Relaxed surfaces of FeSnMn2Rh4 (Pmmn)

Miller indices refer to the conventional cell with roughly a = 4.3 Å, b = 6.2 Å, c = 8.7 Å. A slab's termination, or an adsorbate's site, needn't be the most stable one. Unless it was free, the lattice is the bulk crystal's, which may come from another functional.

A (001) slab (2 Fe, 4 Mn, 8 Rh and 2 Sn atoms, net moment 26.1 μB), relaxed in RPBE:
16
Lattice="4.3934 0 0 0 6.2583 0 0 0 20.97" pbc="T T F"
Sn 1.098 4.694 7
Rh 3.295 0.045 7.35
Fe 1.098 1.565 7.319
Rh 3.295 3.084 7.35
Rh 1.098 0.009 9.395
Mn 3.295 1.565 9.425
Rh 1.098 3.12 9.395
Mn 3.295 4.694 9.414
Mn 1.098 4.694 11.545
Mn 1.098 1.565 11.556
Rh 3.295 3.139 11.575
Rh 3.295 6.249 11.575
Rh 1.098 3.174 13.62
Rh 1.098 6.214 13.62
Fe 3.295 4.694 13.651
Sn 3.295 1.565 13.97

A (001) slab with O added as an adsorbate (4 Fe, 8 Mn, 1 O, 16 Rh and 4 Sn atoms, net moment 51.6 μB), relaxed in RPBE with the first 16 atoms held:
33
Lattice="4.3934 6.2583 0 -4.3934 6.2583 0 0 0 20.97" pbc="T T F"
Sn -3.295 4.694 5.75
Sn 1.098 4.694 5.75
Fe 1.098 1.565 6.069
Rh -1.098 3.084 6.1
Rh -1.098 6.303 6.1
Rh 3.295 6.303 6.1
Fe 1.098 7.823 6.069
Rh -1.098 9.343 6.1
Rh 1.098 3.12 8.145
Rh -3.295 6.268 8.145
Rh 1.098 6.268 8.145
Rh 1.098 9.378 8.145
Mn -1.098 1.565 8.175
Mn -1.098 4.694 8.164
Mn 3.295 4.694 8.164
Mn -1.098 7.823 8.175
Mn 1.091 1.572 10.311
Rh -1.105 3.14 10.333
Mn -3.292 4.694 10.285
Mn 1.092 4.694 10.262
Rh -1.105 6.248 10.333
Rh 3.277 6.248 10.329
Mn 1.091 7.815 10.311
Rh -1.117 9.398 10.329
Rh 1.101 3.245 12.411
Rh 1.101 6.143 12.411
Rh -3.306 6.225 12.366
Rh 1.087 9.421 12.366
Fe -1.03 10.952 12.409
Fe -1.181 4.694 12.482
Sn 3.27 7.783 12.69
Sn -1.124 7.863 12.69
O 0.213 4.694 13.671

A (001) slab (4 Fe, 8 Mn, 16 Rh and 4 Sn atoms, net moment 52.1 μB), relaxed in RPBE with the first 16 atoms held:
32
Lattice="4.3934 6.2583 0 -4.3934 6.2583 0 0 0 20.97" pbc="T T F"
Sn -3.295 4.694 5.75
Sn 1.098 4.694 5.75
Fe 1.098 1.565 6.069
Rh -1.098 3.084 6.1
Rh -1.098 6.303 6.1
Rh 3.295 6.303 6.1
Fe 1.098 7.823 6.069
Rh -1.098 9.343 6.1
Rh 1.098 3.12 8.145
Rh -3.295 6.268 8.145
Rh 1.098 6.268 8.145
Rh 1.098 9.378 8.145
Mn -1.098 1.565 8.175
Mn -1.098 4.694 8.164
Mn 3.295 4.694 8.164
Mn -1.098 7.823 8.175
Mn 1.097 1.565 10.306
Rh -1.099 3.139 10.325
Mn 1.097 4.694 10.294
Rh -1.1 6.249 10.325
Rh 3.294 6.249 10.325
Mn 1.097 7.823 10.306
Rh -1.1 9.397 10.325
Mn 1.097 10.952 10.294
Rh 1.096 3.178 12.371
Fe -1.101 4.695 12.404
Fe 3.291 4.695 12.404
Rh -3.298 6.213 12.371
Rh 1.096 6.211 12.371
Rh 1.096 9.434 12.371
Sn -1.101 7.824 12.719
Sn 3.292 7.823 12.719
